Relaxed structures: Pmmn Cu3Al(100) on R-3m B(10-11)

2 cells of Cu3Al(100) on 2 of B(10-11), with [010] along [1-210]; the film is strained by −2.1% and −3.9% in the plane and +1.6% along its normal. The learned potential PET-MAD placed the film on the substrate, for up to three pairs of terminations. DFT then relaxed up to 6 Å on each side of the interface, with the rest of the substrate held and the rest of the film rigid, and the same atoms of each slab alone.

The interface (12 Al, 96 B and 36 Cu atoms), relaxed in r2SCAN+rVV10:
144
Lattice="4.896 0 0 0 8.805 0 0 0 40.32" pbc="T T F"
B 2.449 1.077 6.656
B 2.45 2.673 6.705
B 0.001 5.48 6.656
B 0.002 7.075 6.705
B 0.896 1.88 7.092
B 3.997 1.881 7.093
B 1.549 6.283 7.093
B 3.344 6.282 7.092
B 1.558 0.407 7.952
B 3.336 0.406 7.953
B 1.574 3.313 8.018
B 3.324 3.313 8.019
B 0.888 4.809 7.953
B 4.006 4.809 7.952
B 0.876 7.715 8.019
B 4.022 7.715 8.018
B 1.007 1.838 8.884
B 3.891 1.838 8.884
B 1.443 6.241 8.884
B 3.455 6.24 8.884
B 2.448 0.91 9.368
B 0 5.313 9.368
B 2.448 2.693 9.454
B 0 7.095 9.454
B 0.001 2.365 10.49
B 2.449 6.767 10.49
B 0 4.169 10.584
B 2.448 8.572 10.584
B 1.443 3.222 11.067
B 3.453 3.222 11.067
B 1.005 7.624 11.067
B 3.891 7.624 11.067
B 0.871 1.752 11.914
B 4.025 1.752 11.914
B 1.577 6.155 11.914
B 3.319 6.155 11.914
B 1.577 0.247 11.994
B 3.319 0.247 11.994
B 0.871 4.649 11.994
B 4.025 4.649 11.994
B 1.443 3.18 12.841
B 3.453 3.18 12.841
B 1.005 7.582 12.841
B 3.891 7.582 12.841
B 0 2.237 13.342
B 2.448 6.639 13.342
B 0 4.024 13.434
B 2.448 8.427 13.434
B 2.448 3.739 14.489
B 0 8.141 14.489
B 0 1.123 14.581
B 2.448 5.526 14.581
B 1.443 0.18 15.083
B 3.453 0.18 15.083
B 1.005 4.583 15.083
B 3.891 4.583 15.083
B 1.577 3.114 15.929
B 3.319 3.114 15.929
B 0.871 7.516 15.929
B 4.025 7.516 15.929
B 0.871 1.608 16.009
B 4.025 1.608 16.009
B 1.577 6.01 16.009
B 3.319 6.01 16.009
B 1.443 0.139 16.856
B 3.453 0.139 16.856
B 1.005 4.541 16.856
B 3.891 4.541 16.856
B 0.001 0.983 17.449
B 2.45 3.601 17.356
B 2.447 5.386 17.449
B 4.894 8.004 17.356
B 2.449 0.699 18.509
B 4.895 5.102 18.509
B 2.449 2.487 18.587
B 4.895 6.89 18.588
B 1.001 1.54 19.068
B 3.885 1.542 19.088
B 1.447 5.942 19.068
B 3.459 5.945 19.088
B 1.576 0.085 19.949
B 0.872 4.487 19.949
B 3.311 0.084 19.97
B 1.559 2.977 19.995
B 3.317 2.983 20.019
B 4.032 4.487 19.97
B 0.889 7.379 19.995
B 4.028 7.385 20.019
B 0.924 1.519 20.84
B 1.524 5.921 20.84
B 3.939 1.521 20.865
B 3.405 5.924 20.865
B 2.42 0.626 21.395
B 2.409 2.42 21.434
B 0.027 5.029 21.394
B 0.039 6.823 21.434
Cu 0.025 1.524 22.912
Cu 2.424 5.927 22.913
Cu 1.222 3.727 22.952
Cu 1.227 8.129 22.954
Al 3.675 3.712 23.062
Al 3.669 8.114 23.06
Cu 2.447 1.504 23.316
Cu 0.002 5.906 23.316
Cu 4.888 0.202 25.103
Cu 2.451 4.605 25.103
Cu 3.685 2.375 25.241
Cu 3.653 6.777 25.239
Cu 2.445 0.166 25.287
Al 1.22 2.401 25.258
Cu 4.894 4.569 25.287
Al 1.222 6.804 25.26
Cu 0.003 1.566 27.327
Al 3.657 3.783 27.336
Cu 2.44 5.968 27.327
Al 3.683 8.185 27.335
Cu 2.443 1.585 27.383
Cu 1.222 3.796 27.355
Cu 0 5.987 27.383
Cu 1.223 8.198 27.356
Cu 2.449 0.179 29.472
Cu 4.893 0.177 29.47
Al 1.221 2.371 29.471
Cu 3.67 2.373 29.471
Cu 2.449 4.581 29.472
Cu 4.893 4.579 29.47
Al 1.221 6.773 29.471
Cu 3.67 6.775 29.471
Cu 0.004 1.597 31.574
Cu 2.436 1.597 31.575
Cu 1.22 3.792 31.571
Al 3.666 3.805 31.578
Cu 0.004 6 31.574
Cu 2.436 6 31.575
Cu 1.22 8.195 31.571
Al 3.666 8.207 31.578
Cu 0.001 0.177 33.69
Cu 2.454 0.178 33.691
Cu 3.675 2.38 33.686
Cu 0.001 4.58 33.69
Cu 2.454 4.581 33.691
Cu 3.675 6.782 33.686
Al 1.227 2.384 33.804
Al 1.227 6.786 33.804

The strained slab of Pmmn Cu3Al(100) alone (12 Al and 36 Cu atoms), relaxed in r2SCAN+rVV10:
48
Lattice="4.896 0 0 0 8.805 0 0 0 24" pbc="T T F"
Al 3.673 3.748 6.553
Al 3.673 8.15 6.553
Cu 0.002 1.557 6.698
Cu 2.449 1.557 6.7
Cu 1.225 3.755 6.705
Cu 0.002 5.959 6.699
Cu 2.449 5.96 6.7
Cu 1.225 8.158 6.706
Cu 2.457 0.157 8.806
Cu 4.885 0.157 8.804
Al 1.223 2.351 8.822
Cu 3.671 2.362 8.833
Cu 2.457 4.559 8.805
Cu 4.885 4.559 8.805
Al 1.223 6.753 8.823
Cu 3.671 6.765 8.832
Cu 0.003 1.57 10.934
Cu 2.441 1.571 10.935
Cu 1.222 3.787 10.924
Al 3.67 3.775 10.948
Cu 0.003 5.973 10.935
Cu 2.441 5.973 10.935
Cu 1.222 8.19 10.924
Al 3.67 8.178 10.948
Cu 2.447 0.152 13.055
Cu 4.892 0.15 13.053
Al 1.22 2.344 13.054
Cu 3.669 2.346 13.054
Cu 2.447 4.555 13.055
Cu 4.892 4.553 13.053
Al 1.22 6.747 13.054
Cu 3.669 6.749 13.054
Cu 0.003 1.571 15.157
Cu 2.435 1.571 15.158
Cu 1.219 3.766 15.154
Al 3.665 3.778 15.161
Cu 0.003 5.974 15.157
Cu 2.435 5.973 15.158
Cu 1.219 8.168 15.154
Al 3.665 8.181 15.161
Cu 0 0.151 17.273
Cu 2.453 0.152 17.274
Cu 3.674 2.353 17.269
Cu 0 4.554 17.273
Cu 2.453 4.554 17.274
Cu 3.674 6.756 17.269
Al 1.226 2.357 17.387
Al 1.226 6.76 17.387
